Relaxed structures: I4/m XeIF7(110) on Ia-3 Lu2O3(100)

2 cells of XeIF7(110) on 1 of Lu2O3(100), with [001] along [001]; the film is strained by −2.4% and −2.8% in the plane and +1.4% along its normal. The learned potential PET-MAD placed the film on the substrate, for up to three pairs of terminations. DFT then relaxed up to 6 Å on each side of the interface, with the rest of the substrate held and the rest of the film rigid, and the same atoms of each slab alone.

The strained slab of I4/m XeIF7(110) alone (112 F, 16 I and 16 Xe atoms), relaxed in r2SCAN+rVV10:
144
Lattice="10.2395 0 0 0 10.2395 0 0 0 38.4" pbc="T T F"
F 2.176 3.069 6.775
F 7.283 8.191 6.778
F 7.452 0.478 7.539
F 2.338 5.597 7.54
F 3.93 3.908 8.265
F 9.04 9.028 8.266
I 2.097 3.959 8.444
I 7.209 9.082 8.446
F 5.137 0.605 9.326
F 2.45 2.27 9.288
F 10.235 5.719 9.305
F 7.574 7.395 9.29
F 2.603 4.837 10.067
F 7.711 9.963 10.067
F 0.039 3.179 10.417
F 5.158 8.299 10.417
Xe 5.059 1.282 11.201
Xe 0.029 1.353 11.233
Xe 10.167 6.404 11.18
Xe 5.141 6.474 11.239
F 5.134 4.592 12.045
F 0.027 9.713 12.041
F 7.439 2.993 12.217
F 2.313 8.111 12.217
F 2.476 3.017 12.255
F 7.595 8.133 12.256
F 2.617 0.331 12.937
F 7.906 0.389 12.946
F 7.742 5.448 12.94
F 2.777 5.508 12.943
F 4.988 2.017 13.11
F 10.103 7.126 13.095
F 9.043 3.608 13.879
I 2.945 3.869 13.894
I 7.226 3.885 13.892
F 3.92 8.718 13.876
I 2.102 9.005 13.891
I 8.071 8.987 13.894
F 1.125 4.125 13.954
F 6.248 9.233 13.96
F 0.086 0.612 14.645
F 5.206 5.731 14.645
F 7.308 2.204 14.791
F 2.409 2.272 14.813
F 2.188 7.324 14.791
F 7.529 7.392 14.813
F 2.796 4.836 15.531
F 7.74 4.799 15.507
F 2.62 9.918 15.507
F 7.916 9.956 15.531
F 5.018 3.192 15.73
F 10.137 8.312 15.73
Xe 0.005 1.312 16.554
Xe 5.131 1.337 16.554
Xe 5.124 6.432 16.554
Xe 0.012 6.457 16.554
F 0.123 4.605 17.381
F 5.243 9.725 17.381
F 2.321 2.917 17.585
F 7.638 2.94 17.615
F 7.441 8.037 17.585
F 2.518 8.059 17.615
F 2.921 0.424 18.31
F 7.857 0.364 18.313
F 2.737 5.484 18.313
F 8.041 5.543 18.31
F 10.158 2.015 18.463
F 5.038 7.135 18.463
F 3.966 3.551 19.221
I 2.135 3.902 19.209
I 8.112 3.854 19.223
F 6.277 4.21 19.211
F 9.086 8.67 19.221
I 2.992 8.974 19.223
I 7.254 9.022 19.209
F 1.157 9.329 19.211
F 5.206 0.612 19.962
F 0.086 5.731 19.962
F 2.188 2.204 20.108
F 7.529 2.272 20.13
F 7.308 7.324 20.108
F 2.409 7.392 20.13
F 2.62 4.799 20.824
F 7.916 4.836 20.848
F 7.74 9.918 20.824
F 2.796 9.956 20.848
F 10.137 3.192 21.048
F 5.018 8.312 21.048
Xe 0.012 1.337 21.872
Xe 5.124 1.312 21.871
Xe 0.005 6.432 21.871
Xe 5.131 6.457 21.872
F 5.243 4.605 22.698
F 0.123 9.725 22.698
F 2.518 2.94 22.932
F 7.441 2.917 22.902
F 2.321 8.037 22.902
F 7.638 8.059 22.932
F 2.737 0.364 23.63
F 8.041 0.424 23.628
F 2.921 5.543 23.628
F 7.857 5.484 23.63
F 5.038 2.015 23.78
F 10.158 7.135 23.78
F 9.125 3.621 24.505
I 3.036 3.867 24.545
I 7.29 3.886 24.541
F 4.006 8.741 24.505
I 2.17 9.006 24.541
I 8.155 8.986 24.545
F 1.201 4.13 24.583
F 6.32 9.25 24.583
F 0.165 0.624 25.287
F 5.285 5.743 25.287
F 7.432 2.225 25.488
F 2.544 2.291 25.518
F 2.312 7.345 25.488
F 7.664 7.411 25.518
F 7.742 4.713 26.216
F 2.832 4.766 26.236
F 2.622 9.833 26.216
F 7.952 9.886 26.236
F 5.086 3.167 26.389
F 10.206 8.287 26.389
Xe 5.092 1.278 27.169
Xe 0.069 1.352 27.201
Xe 10.211 6.398 27.169
Xe 5.189 6.472 27.201
F 10.228 4.561 27.99
F 5.109 9.68 27.99
F 7.476 2.82 28.459
F 2.356 7.94 28.459
F 2.623 0.346 29.021
F 7.743 5.466 29.021
F 10.213 2.038 29.088
F 5.093 7.158 29.088
I 8.202 3.824 29.939
I 3.082 8.944 29.939
F 6.412 3.933 30.397
F 1.293 9.053 30.397
F 8.111 2.263 31.017
F 2.991 7.383 31.017
F 8.432 4.843 31.535
F 3.312 9.963 31.535
